Relaxed structures from a DFT study of the Si vacancy at the 90° Shockley partial in Si (Fd-3m)

They can include metastable forms and reference structures, such as a clean host or a free molecule. Learned potentials proposed many of the starting structures, and made any amorphous part.

The defect in the dipole's cell (Si575, charge -2), relaxed in r2SCAN:
575
Lattice="18.8602 -18.9094 0.0129 21.0645 18.9094 -0.0214 0 0 15.3992" pbc="T T T"
Si 19.631 -16.151 0.033
Si 21.821 -15.35 0.028
Si 15.056 -13.005 0.026
Si 21.733 -12.993 0.017
Si 17.278 -12.208 0.024
Si 23.918 -12.163 0.01
Si 10.548 -9.871 0.023
Si 17.255 -9.841 0.016
Si 19.48 -9.053 0.01
Si 19.517 -6.691 0.006
Si 8.259 -5.885 0.016
Si 15.068 -5.896 0.005
Si 34.732 -3.57 0.039
Si 8.185 -3.511 0.004
Si 15.174 -3.532 0.002
Si 21.864 -3.539 -0.003
Si 3.667 -2.76 0.031
Si 17.446 -2.752 -0.002
Si 17.766 -0.406 0.007
Si 20.285 2.75 -0.001
Si 33.985 2.708 0.039
Si 7.343 2.79 0.004
Si 13.757 2.892 0.011
Si 22.535 3.543 -0.001
Si 36.202 3.538 0.021
Si 15.968 3.606 0
Si 29.381 5.786 0.031
Si 16.021 5.944 0.003
Si 22.632 5.901 0.001
Si 31.609 6.638 0.012
Si 18.232 6.716 -0.001
Si 24.877 6.672 0.006
Si 24.899 9.04 0.006
Si 18.243 9.064 0.005
Si 13.837 9.846 0.016
Si 27.134 9.821 0.019
Si 20.453 9.853 0
Si 13.792 12.185 0.042
Si 20.409 12.21 0.005
Si 27.104 12.198 0.008
Si 15.978 12.99 0.016
Si 22.621 12.995 0.004
Si 22.52 15.354 0.008
Si 18.048 16.15 0.024
Si 3.333 -0.4 0.094
Si 36.537 -0.411 0.073
Si 34.24 0.342 0.088
Si 1.061 0.395 0.053
Si 7.63 0.427 0.079
Si 29.384 3.375 0.052
Si 13.363 0.609 0.259
Si 11.147 0.614 1.254
Si 11.724 -3.428 1.807
Si 28.011 -0.499 1.812
Si 23.374 0.384 1.84
Si 10.587 2.866 1.757
Si 18.417 -12.987 1.946
Si 25.024 -12.957 1.921
Si 20.625 -12.196 1.939
Si 13.897 -9.851 1.937
Si 20.596 -9.838 1.931
Si 27.185 -9.812 1.894
Si 16.134 -9.054 1.943
Si 29.402 -9.081 1.91
Si 9.432 -9.045 1.949
Si 22.805 -9.037 1.927
Si 29.386 -6.758 1.9
Si 16.169 -6.68 1.94
Si 22.842 -6.684 1.92
Si 9.435 -6.641 1.936
Si 18.415 -5.901 1.932
Si 25.062 -5.902 1.905
Si 31.536 -5.881 1.949
Si 11.686 -5.826 1.872
Si 18.528 -3.538 1.932
Si 25.183 -3.549 1.897
Si 31.436 -3.512 1.916
Si 27.421 -2.804 1.896
Si 14.061 -2.702 1.905
Si 20.779 -2.745 1.916
Si 21.09 -0.397 1.9
Si 37.67 0.406 1.945
Si 23.654 2.735 1.907
Si 4.073 2.761 1.942
Si 16.986 2.757 1.929
Si 19.212 3.549 1.925
Si 25.949 3.474 1.903
Si 6.227 3.608 1.908
Si 12.723 3.729 1.916
Si 32.737 5.834 1.941
Si 19.307 5.905 1.923
Si 26.006 5.852 1.917
Si 12.739 6.037 1.922
Si 14.952 6.748 1.926
Si 21.532 6.698 1.923
Si 8.343 6.772 1.856
Si 28.274 9.013 1.941
Si 14.944 9.08 1.933
Si 21.557 9.059 1.926
Si 23.784 9.844 1.927
Si 17.144 9.862 1.927
Si 17.094 12.208 1.93
Si 23.751 12.209 1.93
Si 19.291 12.997 1.929
Si 25.976 13.005 1.932
Si 19.182 15.349 1.93
Si 21.373 16.145 1.929
Si 21.049 18.503 1.943
Si 16.309 -16.141 1.962
Si 18.513 -15.345 1.958
Si 13.906 -12.237 1.952
Si 4.827 -3.536 1.958
Si 33.618 -2.761 1.963
Si 7.053 -2.708 1.962
Si 32.979 -0.471 1.967
Si 14.548 -0.375 2.004
Si 4.468 0.413 2.013
Si 16.767 0.403 1.953
Si 30.509 2.576 2.016
Si 32.775 3.44 1.959
Si 28.267 6.609 1.958
Si 6.786 -0.341 2.113
Si 30.41 0.19 2.364
Si 11.244 -0.344 3.465
Si 26.717 0.326 3.655
Si 9.474 3.683 3.692
Si 23.889 -9.847 3.849
Si 26.089 -9.064 3.829
Si 26.095 -6.735 3.835
Si 12.793 -6.631 3.829
Si 28.311 -6.035 3.837
Si 21.752 -5.894 3.842
Si 28.338 -3.729 3.839
Si 21.872 -3.538 3.831
Si 24.109 -2.751 3.812
Si 10.661 -2.65 3.755
Si 24.435 -0.407 3.756
Si 36.567 -0.403 3.836
Si 34.27 0.373 3.783
Si 20.296 2.749 3.844
Si 27.047 2.671 3.845
Si 13.699 2.781 3.821
Si 22.548 3.538 3.83
Si 15.917 3.556 3.848
Si 15.999 5.91 3.847
Si 22.643 5.901 3.84
Si 9.453 6.01 3.757
Si 18.215 6.694 3.845
Si 24.89 6.675 3.836
Si 11.646 6.779 3.841
Si 18.233 9.047 3.844
Si 11.634 9.101 3.841
Si 24.916 9.053 3.845
Si 20.444 9.842 3.85
Si 13.838 9.869 3.844
Si 13.796 12.21 3.843
Si 18.065 16.155 3.847
Si 19.64 -16.145 3.883
Si 21.828 -15.342 3.878
Si 15.069 -12.997 3.874
Si 21.731 -12.99 3.865
Si 17.291 -12.204 3.872
Si 23.924 -12.192 3.855
Si 10.548 -9.868 3.874
Si 17.264 -9.84 3.863
Si 19.489 -9.052 3.857
Si 12.776 -9.028 3.855
Si 19.526 -6.692 3.85
Si 15.053 -5.868 3.863
Si 8.321 -5.806 3.869
Si 34.752 -3.567 3.865
Si 15.134 -3.493 3.866
Si 8.309 -3.39 3.859
Si 3.644 -2.767 3.873
Si 17.426 -2.739 3.857
Si 3.318 -0.406 3.883
Si 17.749 -0.393 3.911
Si 1.08 0.403 3.865
Si 13.445 0.423 3.896
Si 20.023 0.398 3.853
Si 34.001 2.736 3.872
Si 7.298 2.893 3.859
Si 29.381 3.363 3.947
Si 36.22 3.549 3.866
Si 29.38 5.782 3.902
Si 31.613 6.641 3.87
Si 27.155 9.852 3.855
Si 20.402 12.199 3.851
Si 27.146 12.246 3.851
Si 15.987 12.994 3.851
Si 22.612 12.986 3.852
Si 22.505 15.344 3.851
Si 30.466 -2.849 3.988
Si 7.701 0.601 4.129
Si 29.979 -0.606 4.6
Si 9.91 0.604 5.126
Si 27.742 -0.601 5.519
Si 10.452 2.85 5.625
Si 27.193 -9.827 5.749
Si 11.713 -3.434 5.741
Si 27.313 -2.883 5.742
Si 23.382 0.395 5.708
Si 25.912 3.505 5.749
Si 12.669 3.582 5.747
Si 8.357 6.748 5.708
Si 16.301 -16.147 5.815
Si 18.508 -15.353 5.811
Si 18.413 -12.994 5.8
Si 25.022 -12.944 5.794
Si 13.939 -12.202 5.799
Si 20.621 -12.204 5.793
Si 13.914 -9.827 5.78
Si 20.587 -9.847 5.785
Si 22.795 -9.053 5.774
Si 29.4 -9.063 5.781
Si 9.429 -9.047 5.798
Si 16.148 -9.044 5.786
Si 16.181 -6.678 5.777
Si 22.818 -6.705 5.771
Si 29.396 -6.741 5.785
Si 9.432 -6.646 5.793
Si 31.599 -5.989 5.821
Si 18.425 -5.9 5.774
Si 25.03 -5.933 5.759
Si 11.679 -5.832 5.768
Si 4.811 -3.553 5.788
Si 25.101 -3.594 5.756
Si 18.543 -3.541 5.767
Si 33.702 -2.779 5.81
Si 7.023 -2.71 5.777
Si 14.022 -2.696 5.815
Si 20.796 -2.743 5.756
Si 21.122 -0.398 5.754
Si 33.449 -0.412 5.804
Si 4.307 0.406 5.836
Si 16.611 0.41 5.834
Si 37.69 0.401 5.757
Si 23.635 2.747 5.758
Si 4.076 2.772 5.791
Si 16.974 2.752 5.774
Si 19.209 3.543 5.764
Si 32.861 3.517 5.82
Si 6.235 3.629 5.803
Si 12.708 5.93 5.75
Si 19.306 5.902 5.768
Si 25.991 5.875 5.766
Si 32.783 5.888 5.796
Si 28.246 6.642 5.796
Si 14.917 6.713 5.765
Si 21.534 6.689 5.765
Si 28.265 9.034 5.784
Si 14.924 9.06 5.766
Si 21.557 9.05 5.77
Si 17.136 9.832 5.766
Si 23.784 9.832 5.771
Si 17.098 12.177 5.761
Si 23.746 12.198 5.772
Si 19.289 12.993 5.773
Si 25.969 12.991 5.774
Si 19.187 15.35 5.771
Si 21.382 16.146 5.776
Si 21.092 18.512 5.773
Si 31.577 -3.668 5.86
Si 6.521 -0.374 5.89
Si 14.287 -0.336 5.94
Si 30.647 2.668 5.905
Si 31.271 0.373 6.246
Si 9.813 -0.373 7.316
Si 26.779 0.333 7.517
Si 10.408 -2.682 7.6
Si 24.464 -0.406 7.618
Si 9.469 3.671 7.585
Si 9.444 5.995 7.635
Si 19.637 -16.149 7.738
Si 21.825 -15.349 7.73
Si 15.068 -12.994 7.731
Si 21.735 -12.991 7.718
Si 17.289 -12.2 7.727
Si 23.921 -12.161 7.711
Si 10.547 -9.865 7.727
Si 17.259 -9.835 7.717
Si 23.895 -9.819 7.702
Si 12.781 -9.051 7.706
Si 19.483 -9.049 7.71
Si 26.103 -9.038 7.675
Si 12.814 -6.667 7.679
Si 19.516 -6.688 7.705
Si 26.123 -6.697 7.684
Si 8.257 -5.884 7.717
Si 15.068 -5.894 7.704
Si 21.743 -5.896 7.696
Si 28.336 -5.932 7.703
Si 28.382 -3.586 7.707
Si 34.801 -3.632 7.702
Si 8.182 -3.51 7.705
Si 15.175 -3.53 7.699
Si 21.853 -3.537 7.691
Si 3.667 -2.761 7.729
Si 17.448 -2.751 7.692
Si 24.088 -2.747 7.677
Si 17.772 -0.404 7.695
Si 36.721 -0.407 7.719
Si 20.016 0.401 7.663
Si 34.517 0.374 7.704
Si 27.034 2.691 7.659
Si 7.341 2.789 7.704
Si 20.285 2.752 7.691
Si 13.759 2.892 7.708
Si 22.535 3.541 7.685
Si 15.968 3.609 7.694
Si 36.222 3.551 7.731
Si 29.364 5.827 7.725
Si 16.02 5.949 7.692
Si 22.632 5.9 7.693
Si 31.607 6.645 7.716
Si 11.65 6.736 7.673
Si 18.234 6.715 7.693
Si 24.877 6.67 7.695
Si 24.897 9.039 7.7
Si 11.643 9.058 7.676
Si 18.244 9.063 7.695
Si 13.849 9.824 7.707
Si 27.133 9.819 7.713
Si 20.454 9.85 7.696
Si 13.822 12.154 7.733
Si 20.41 12.207 7.699
Si 27.101 12.198 7.705
Si 16.014 12.943 7.693
Si 22.622 12.993 7.7
Si 22.52 15.352 7.703
Si 18.096 16.136 7.709
Si 30.595 -2.853 7.824
Si 3.336 -0.401 7.798
Si 1.069 0.395 7.762
Si 7.623 0.425 7.781
Si 34.014 2.71 7.751
Si 29.338 3.433 7.75
Si 13.367 0.608 7.957
Si 31.147 -0.624 8.393
Si 11.15 0.612 8.952
Si 33.322 -0.614 9.447
Si 11.725 -3.426 9.507
Si 23.322 0.395 9.542
Si 10.589 2.863 9.456
Si 18.416 -12.991 9.65
Si 25.021 -12.963 9.622
Si 20.623 -12.199 9.641
Si 13.888 -9.865 9.638
Si 20.591 -9.842 9.632
Si 27.182 -9.825 9.595
Si 16.126 -9.063 9.643
Si 29.401 -9.103 9.611
Si 22.799 -9.042 9.628
Si 29.392 -6.784 9.612
Si 16.163 -6.687 9.64
Si 22.826 -6.691 9.621
Si 9.434 -6.64 9.637
Si 18.408 -5.905 9.631
Si 25.041 -5.909 9.609
Si 11.685 -5.825 9.574
Si 25.132 -3.556 9.605
Si 18.518 -3.541 9.629
Si 33.738 -2.907 9.646
Si 27.348 -2.789 9.631
Si 14.064 -2.7 9.605
Si 20.766 -2.746 9.613
Si 21.058 -0.396 9.597
Si 27.604 -0.431 9.556
Si 16.779 0.405 9.649
Si 23.633 2.742 9.606
Si 4.071 2.758 9.645
Si 16.989 2.761 9.626
Si 19.217 3.549 9.624
Si 25.922 3.491 9.606
Si 6.225 3.603 9.609
Si 12.725 3.725 9.614
Si 32.715 5.795 9.64
Si 19.308 5.907 9.623
Si 25.995 5.865 9.616
Si 12.743 6.032 9.62
Si 14.957 6.739 9.624
Si 21.535 6.695 9.623
Si 8.341 6.762 9.556
Si 28.268 9.022 9.641
Si 14.954 9.066 9.632
Si 21.555 9.057 9.627
Si 17.153 9.848 9.626
Si 23.783 9.84 9.627
Si 17.11 12.19 9.632
Si 23.747 12.207 9.631
Si 19.301 12.99 9.631
Si 25.973 13.002 9.633
Si 19.198 15.341 9.635
Si 21.384 16.142 9.633
Si 16.313 -16.149 9.672
Si 18.515 -15.349 9.663
Si 13.888 -12.258 9.653
Si 9.429 -9.044 9.653
Si 31.587 -6.027 9.694
Si 31.566 -3.709 9.747
Si 4.822 -3.539 9.66
Si 7.048 -2.709 9.664
Si 14.557 -0.374 9.702
Si 4.456 0.408 9.724
Si 37.687 0.399 9.678
Si 30.375 2.645 9.738
Si 32.723 3.379 9.66
Si 28.254 6.623 9.666
Si 21.061 18.501 9.662
Si 6.777 -0.342 9.818
Si 29.792 0.341 9.996
Si 11.25 -0.344 11.163
Si 26.505 0.371 11.446
Si 9.474 3.678 11.391
Si 23.882 -9.856 11.549
Si 26.081 -9.076 11.527
Si 26.08 -6.75 11.531
Si 12.791 -6.637 11.529
Si 28.294 -6.051 11.529
Si 21.735 -5.903 11.544
Si 28.317 -3.746 11.531
Si 21.84 -3.547 11.535
Si 24.062 -2.756 11.523
Si 10.663 -2.649 11.455
Si 24.296 -0.403 11.501
Si 36.51 -0.42 11.543
Si 34.183 0.313 11.494
Si 20.295 2.75 11.549
Si 13.703 2.781 11.522
Si 22.546 3.537 11.542
Si 15.921 3.555 11.55
Si 22.641 5.901 11.546
Si 9.452 6.003 11.457
Si 24.889 6.675 11.547
Si 11.647 6.766 11.541
Si 11.638 9.085 11.543
Si 24.914 9.052 11.55
Si 19.636 -16.151 11.589
Si 21.824 -15.348 11.58
Si 15.05 -13.023 11.574
Si 21.726 -12.997 11.567
Si 17.274 -12.221 11.571
Si 23.919 -12.199 11.556
Si 10.543 -9.882 11.573
Si 17.253 -9.855 11.563
Si 19.477 -9.063 11.557
Si 12.769 -9.037 11.555
Si 19.512 -6.702 11.551
Si 15.051 -5.872 11.564
Si 8.32 -5.805 11.57
Si 34.799 -3.618 11.599
Si 15.134 -3.495 11.567
Si 8.309 -3.39 11.56
Si 3.64 -2.77 11.58
Si 17.426 -2.74 11.559
Si 3.303 -0.41 11.601
Si 17.752 -0.392 11.617
Si 1.056 0.395 11.599
Si 13.452 0.423 11.595
Si 20.026 0.398 11.569
Si 26.993 2.694 11.561
Si 33.959 2.684 11.568
Si 7.299 2.889 11.559
Si 36.185 3.519 11.561
Si 29.351 5.794 11.62
Si 16.002 5.909 11.552
Si 31.596 6.62 11.571
Si 18.216 6.696 11.55
Si 18.232 9.05 11.556
Si 13.853 9.817 11.564
Si 20.444 9.842 11.555
Si 27.154 9.85 11.562
Si 13.828 12.139 11.593
Si 20.399 12.199 11.561
Si 27.145 12.245 11.554
Si 16.007 12.954 11.565
Si 22.609 12.985 11.557
Si 22.5 15.343 11.562
Si 18.086 16.147 11.558
Si 30.453 -2.893 11.662
Si 29.326 3.393 11.703
Si 7.704 0.598 11.83
Si 29.902 -0.641 12.156
Si 9.914 0.603 12.824
Si 27.703 -0.632 13.162
Si 10.453 2.849 13.325
Si 27.189 -9.834 13.447
Si 25.073 -3.612 13.447
Si 11.714 -3.436 13.44
Si 27.277 -2.908 13.429
Si 12.67 3.581 13.448
Si 8.355 6.743 13.407
Si 16.278 -16.162 13.512
Si 18.49 -15.366 13.508
Si 18.4 -13.005 13.499
Si 25.02 -12.948 13.494
Si 13.911 -12.233 13.495
Si 20.61 -12.214 13.492
Si 20.578 -9.857 13.484
Si 13.901 -9.85 13.477
Si 9.429 -9.051 13.497
Si 16.137 -9.057 13.485
Si 22.786 -9.063 13.473
Si 29.396 -9.075 13.475
Si 29.387 -6.757 13.473
Si 16.175 -6.688 13.478
Si 22.806 -6.717 13.469
Si 9.433 -6.649 13.491
Si 31.581 -5.991 13.516
Si 18.419 -5.906 13.476
Si 25.013 -5.947 13.454
Si 11.679 -5.833 13.466
Si 4.812 -3.554 13.491
Si 18.537 -3.546 13.473
Si 33.665 -2.811 13.492
Si 7.023 -2.711 13.478
Si 14.024 -2.696 13.515
Si 20.787 -2.747 13.47
Si 33.278 -0.475 13.519
Si 21.107 -0.401 13.49
Si 4.312 0.405 13.538
Si 16.612 0.409 13.539
Si 23.36 0.397 13.48
Si 37.579 0.377 13.502
Si 23.631 2.748 13.478
Si 4.076 2.77 13.492
Si 16.975 2.752 13.478
Si 32.793 3.442 13.513
Si 19.21 3.542 13.471
Si 25.907 3.507 13.487
Si 6.235 3.626 13.502
Si 32.753 5.831 13.491
Si 12.709 5.927 13.454
Si 19.306 5.902 13.473
Si 25.99 5.876 13.483
Si 28.243 6.643 13.521
Si 14.92 6.702 13.477
Si 21.534 6.689 13.471
Si 14.93 9.045 13.493
Si 28.264 9.033 13.495
Si 21.557 9.05 13.475
Si 17.134 9.837 13.484
Si 23.784 9.832 13.476
Si 17.091 12.186 13.498
Si 23.746 12.198 13.476
Si 19.283 12.998 13.486
Si 25.969 12.99 13.478
Si 19.177 15.356 13.497
Si 21.372 16.147 13.492
Si 21.023 18.505 13.5
Si 31.524 -3.669 13.573
Si 6.524 -0.375 13.591
Si 14.288 -0.336 13.642
Si 30.597 2.502 13.598
Si 31.042 0.088 14.026
Si 9.817 -0.373 15.013
Si 26.928 0.287 15.246
Si 28.431 -3.587 15.349
Si 10.411 -2.683 15.298
Si 30.515 -2.523 15.344
Si 24.551 -0.421 15.342
Si 9.47 3.674 15.285
Si 9.443 5.998 15.335
Si 23.894 -9.821 15.4
Si 12.781 -9.055 15.402
Si 26.1 -9.037 15.37
Si 12.813 -6.67 15.377
Si 26.123 -6.698 15.374
Si 21.746 -5.899 15.398
Si 28.332 -5.929 15.381
Si 24.104 -2.752 15.383
Si 20.007 0.401 15.387
Si 27.075 2.659 15.37
Si 11.649 6.741 15.374
Si 11.638 9.064 15.377
